Relaxed structures: P-1 Nb2Se9(010) on F-43m AlAs(110)

2 cells of Nb2Se9(010) on 6 of AlAs(110), with [101] along [001]; the film is strained by +0.9% and −2.6% in the plane and +0.9% along its normal. The learned potential PET-MAD placed the film on the substrate, for up to three pairs of terminations. DFT then relaxed up to 6 Å on each side of the interface, with the rest of the substrate held and the rest of the film rigid, and the same atoms of each slab alone.

The interface (54 Al, 54 As, 24 Nb and 108 Se atoms), relaxed in r2SCAN+rVV10:
240
Lattice="0 11.3344 0 -12.0219 0 0 0 0 56" pbc="T T F"
As -10.022 4.08 6.861
As -6.015 4.08 6.861
As -2.008 4.08 6.861
As -10.022 9.747 6.861
As -6.015 9.747 6.861
As -2.008 9.747 6.861
Al -8.018 5.238 7.54
Al -4.011 5.238 7.54
Al -0.003 5.238 7.54
Al -8.018 10.906 7.54
Al -4.011 10.906 7.54
Al -0.003 10.906 7.54
Al -10.018 2.849 8.983
Al -6.01 2.849 8.983
Al -2.003 2.849 8.983
Al -10.018 8.516 8.983
Al -6.01 8.516 8.983
Al -2.003 8.516 8.983
As -8.015 1.425 9.096
As -4.008 1.425 9.096
As -0.001 1.425 9.096
As -8.015 7.093 9.096
As -4.008 7.093 9.096
As -0.001 7.093 9.096
As -10.017 4.222 11.059
As -6.01 4.222 11.059
As -2.003 4.222 11.059
Al -12.02 5.653 11.099
Al -8.013 5.653 11.099
Al -4.006 5.653 11.099
As -10.017 9.889 11.059
As -6.01 9.889 11.059
As -2.003 9.889 11.059
Al -12.02 11.32 11.099
Al -8.013 11.32 11.099
Al -4.006 11.32 11.099
As -8.015 1.417 13.082
As -4.007 1.417 13.082
As 0 1.417 13.082
Al -10.018 2.834 13.082
Al -6.011 2.834 13.082
Al -2.004 2.834 13.082
As -8.015 7.084 13.082
As -4.007 7.084 13.082
As 0 7.084 13.082
Al -10.018 8.501 13.082
Al -6.011 8.501 13.082
Al -2.004 8.501 13.082
Al -8.015 0 15.086
Al -4.007 0 15.086
Al 0 0 15.086
As -10.018 4.25 15.086
As -6.011 4.25 15.086
As -2.004 4.25 15.086
Al -8.015 5.667 15.086
Al -4.007 5.667 15.086
Al 0 5.667 15.086
As -10.018 9.918 15.086
As -6.011 9.918 15.086
As -2.004 9.918 15.086
As -8.015 1.417 17.089
As -4.007 1.417 17.089
As 0 1.417 17.089
Al -10.018 2.834 17.089
Al -6.011 2.834 17.089
Al -2.004 2.834 17.089
As -8.015 7.084 17.089
As -4.007 7.084 17.089
As 0 7.084 17.089
Al -10.018 8.501 17.089
Al -6.011 8.501 17.089
Al -2.004 8.501 17.089
Al -3.998 11.28 19.032
Al -12.005 0.01 19.103
As -9.988 4.255 19.083
As -6.037 4.262 19.081
As -2.004 4.262 19.091
Al -11.998 5.653 19.073
Al -8.022 5.704 19.101
Al -4.015 5.662 19.099
As -10.031 9.878 19.136
As -6.017 9.89 19.108
As -1.98 9.881 19.133
Al -8.036 11.299 19.078
As -3.989 1.502 20.924
As -11.99 1.577 21.006
Al -6.075 2.72 20.985
As -8.082 1.357 21.084
As -11.96 6.981 21.127
As -8.001 7.081 21.147
As -4.053 7.053 21.14
Al -1.968 8.289 21.054
Al -9.966 2.959 21.179
Al -2 2.968 21.194
Al -10.018 8.478 21.187
Al -6.025 8.542 21.183
Al -4.24 11.09 22.495
As -2 10.14 22.684
Al -11.897 0.105 22.89
As -5.972 4.004 23.004
Al -11.976 5.386 23.036
Al -7.985 5.4 22.951
Al -3.996 5.417 22.973
Al -7.924 11.268 23.077
As -10.021 9.893 23.248
As -9.968 4.042 23.345
As -2.015 4.062 23.348
As -6.006 9.769 23.335
Se -0.362 7.115 24.678
Se -7.493 1.713 24.964
Se -7.351 6.385 25.146
Se -1.94 10.033 25.125
Se -4.961 6.519 25.19
Se -0.254 0.604 25.252
Nb -11.44 9.35 25.504
Nb -5.876 4.111 25.75
Se -4.267 2.094 26.195
Se -9.076 1.518 26.733
Se -1.018 4.349 26.776
Se -9.903 7.824 26.797
Se -7.127 9.931 26.829
Se -4.841 10.449 26.833
Se -10.687 4.724 26.885
Se -2.626 7.953 27.037
Se -3.817 4.154 27.239
Se -9.839 10.319 27.174
Nb -6.511 1.09 27.437
Nb -0.267 6.791 27.421
Se -7.21 3.815 27.724
Se -0.851 9.349 27.835
Se -11.186 1.87 29.037
Se -5.215 7.512 29.038
Se -1.717 1.021 29.119
Se -7.689 6.676 29.132
Nb -11.882 4.452 29.171
Nb -5.898 10.12 29.178
Se -5.133 1.267 29.716
Se -11.126 6.869 29.819
Se -7.404 0.803 29.912
Se -1.393 6.471 29.912
Se -9.551 3.658 29.993
Se -3.54 9.325 29.993
Se -2.086 3.153 30.073
Se -8.097 8.82 30.073
Se -5.617 4.613 31.234
Se -11.628 10.28 31.234
Nb -0.395 1.447 31.379
Nb -6.405 7.114 31.379
Se -11.139 3.82 31.74
Se -5.128 9.487 31.74
Se -10.229 0.378 32.402
Se -4.218 6.045 32.402
Se -2.611 0.698 32.621
Se -8.622 6.365 32.621
Se -7.717 2.945 33.306
Se -1.706 8.613 33.306
Nb -6.439 5.316 33.66
Nb -0.429 10.983 33.66
Se -1.237 2.147 33.798
Se -7.248 7.814 33.798
Se -4.747 3.607 34.969
Se -10.758 9.274 34.969
Se -5.441 0.299 35.128
Se -9.3 3.111 35.055
Se -11.452 5.966 35.128
Se -3.289 8.779 35.055
Se -1.718 5.573 35.158
Se -7.729 11.24 35.158
Se -11.138 0.091 35.907
Nb -6.942 2.328 35.874
Se -5.127 5.758 35.907
Nb -0.931 7.995 35.874
Se -7.643 4.923 36.029
Se -1.632 10.591 36.029
Se -11.873 3.046 37.349
Se -5.862 8.713 37.349
Se -2.335 2.213 37.467
Nb -0.54 5.644 37.513
Se -8.346 7.88 37.467
Nb -6.551 11.311 37.513
Se -5.765 2.396 38.231
Se -11.776 8.063 38.231
Se -8.052 2.008 38.256
Se -10.199 4.862 38.337
Se -2.041 7.675 38.256
Se -4.188 10.53 38.337
Se -2.734 4.358 38.416
Se -8.745 10.025 38.416
Se -0.254 0.151 39.578
Se -6.265 5.818 39.578
Nb -1.042 2.651 39.723
Nb -7.053 8.319 39.723
Se -11.787 5.025 40.084
Se -5.776 10.692 40.084
Se -10.876 1.583 40.746
Se -4.865 7.25 40.746
Se -3.259 1.903 40.965
Se -9.27 7.57 40.965
Se -8.364 4.15 41.65
Se -2.354 9.817 41.65
Nb -1.076 0.854 42.004
Nb -7.087 6.521 42.004
Se -1.885 3.352 42.141
Se -7.896 9.019 42.141
Se -5.395 4.811 43.312
Se -11.406 10.479 43.312
Se -9.947 4.316 43.399
Se -3.936 9.983 43.399
Se -8.377 1.11 43.502
Se -6.089 1.504 43.472
Se -2.366 6.778 43.502
Se -0.078 7.171 43.472
Nb -7.604 3.532 44.198
Nb -1.594 9.199 44.198
Se -11.803 1.275 44.274
Se -5.792 6.942 44.274
Se -2.266 0.459 44.356
Se -8.277 6.126 44.356
Se -0.407 4.203 45.307
Se -6.418 9.87 45.307
Nb -7.111 1.215 45.885
Nb -1.1 6.882 45.885
Se -8.829 3.178 46.467
Se -2.817 8.845 46.467
Se -3.749 3.352 46.65
Se -6.548 3.701 46.602
Se -9.76 9.019 46.65
Se -0.537 9.368 46.602
Se -4.543 0.819 46.704
Se -10.554 6.486 46.704
Se -9.238 0.086 47.19
Se -3.227 5.753 47.19
Nb -1.399 3.966 47.473
Nb -7.41 9.633 47.473
Se -1.291 1.501 48.024
Se -7.302 7.169 48.024
Se -6.247 0.621 48.33
Se -0.236 6.288 48.33
Se -11.827 2.921 49.123
Se -5.816 8.588 49.123

The strained slab of P-1 Nb2Se9(010) alone (24 Nb and 108 Se atoms), relaxed in r2SCAN+rVV10:
132
Lattice="0 11.3344 0 -12.0219 0 0 0 0 38.4" pbc="T T F"
Se -7.732 4.946 6.725
Se -1.724 10.613 6.726
Se -7.263 1.633 7.555
Se -1.253 7.3 7.555
Se -6.343 6.431 7.85
Se -0.335 0.763 7.85
Nb -6.124 3.97 8.407
Nb -0.116 9.636 8.407
Se -4.324 2.169 8.679
Se -10.336 7.836 8.678
Se -9.007 1.45 9.165
Se -2.997 7.119 9.165
Se -0.959 4.243 9.339
Se -3.804 4.622 9.283
Se -6.971 9.911 9.339
Se -9.818 10.289 9.283
Se -10.696 4.774 9.478
Se -4.685 10.441 9.478
Nb -6.449 1.083 9.985
Nb -0.439 6.75 9.985
Se -7.133 3.695 10.558
Se -1.124 9.361 10.558
Se -11.175 1.816 11.573
Se -5.164 7.483 11.573
Se -1.664 0.987 11.665
Se -7.675 6.654 11.665
Nb -11.852 4.402 11.755
Nb -5.841 10.07 11.755
Se -5.089 1.224 12.293
Se -11.1 6.891 12.293
Se -7.373 0.77 12.462
Se -9.52 3.625 12.543
Se -1.363 6.438 12.462
Se -3.509 9.292 12.543
Se -2.055 3.12 12.622
Se -8.066 8.787 12.622
Se -5.586 4.58 13.784
Se -11.597 10.247 13.784
Nb -0.364 1.414 13.929
Nb -6.375 7.081 13.929
Se -11.108 3.787 14.29
Se -5.098 9.454 14.29
Se -10.198 0.345 14.952
Se -4.187 6.012 14.952
Se -2.58 0.665 15.171
Se -8.591 6.332 15.171
Se -7.686 2.912 15.855
Se -1.675 8.579 15.855
Nb -6.409 5.283 16.21
Nb -0.398 10.95 16.21
Se -1.206 2.114 16.347
Se -7.217 7.781 16.347
Se -4.716 3.574 17.518
Se -10.727 9.241 17.518
Se -9.269 3.079 17.605
Se -3.258 8.746 17.605
Se -5.41 0.266 17.677
Se -1.687 5.54 17.708
Se -11.421 5.933 17.677
Se -7.698 11.207 17.708
Nb -6.911 2.295 18.424
Nb -0.9 7.962 18.424
Se -11.107 0.058 18.457
Se -5.096 5.725 18.457
Se -7.612 4.891 18.578
Se -1.601 10.558 18.578
Se -11.842 3.013 19.899
Se -5.831 8.68 19.899
Se -2.304 2.18 20.017
Se -8.315 7.847 20.017
Nb -0.509 5.611 20.062
Nb -6.52 11.278 20.062
Se -8.021 1.975 20.805
Se -5.735 2.363 20.781
Se -2.01 7.642 20.805
Se -11.746 8.03 20.781
Se -10.168 4.83 20.887
Se -4.157 10.497 20.887
Se -2.703 4.325 20.966
Se -8.714 9.992 20.966
Se -0.223 0.118 22.128
Se -6.234 5.785 22.128
Nb -1.011 2.618 22.273
Nb -7.022 8.286 22.273
Se -11.756 4.992 22.633
Se -5.745 10.659 22.633
Se -10.845 1.55 23.296
Se -4.834 7.217 23.296
Se -3.228 1.87 23.515
Se -9.239 7.537 23.515
Se -8.334 4.117 24.199
Se -2.323 9.784 24.199
Nb -1.045 0.821 24.554
Nb -7.056 6.488 24.554
Se -1.854 3.319 24.691
Se -7.865 8.986 24.691
Se -9.916 4.283 25.949
Se -5.364 4.778 25.862
Se -3.905 9.95 25.949
Se -11.375 10.446 25.862
Se -6.058 1.471 26.021
Se -0.047 7.138 26.021
Se -8.346 1.077 26.052
Se -2.335 6.745 26.052
Nb -7.574 3.499 26.747
Nb -1.563 9.166 26.747
Se -11.772 1.242 26.824
Se -5.761 6.909 26.824
Se -2.235 0.426 26.906
Se -8.246 6.093 26.906
Se -0.377 4.17 27.857
Se -6.388 9.837 27.857
Nb -7.08 1.182 28.435
Nb -1.069 6.849 28.435
Se -8.798 3.145 29.017
Se -2.787 8.812 29.017
Se -3.718 3.319 29.2
Se -6.517 3.668 29.152
Se -9.729 8.986 29.2
Se -0.506 9.335 29.152
Se -4.512 0.786 29.253
Se -10.523 6.453 29.253
Se -9.207 0.053 29.74
Se -3.196 5.72 29.74
Nb -1.369 3.933 30.023
Nb -7.38 9.6 30.023
Se -1.26 1.468 30.574
Se -7.271 7.136 30.574
Se -6.216 0.588 30.88
Se -0.205 6.255 30.88
Se -11.796 2.888 31.672
Se -5.785 8.555 31.672
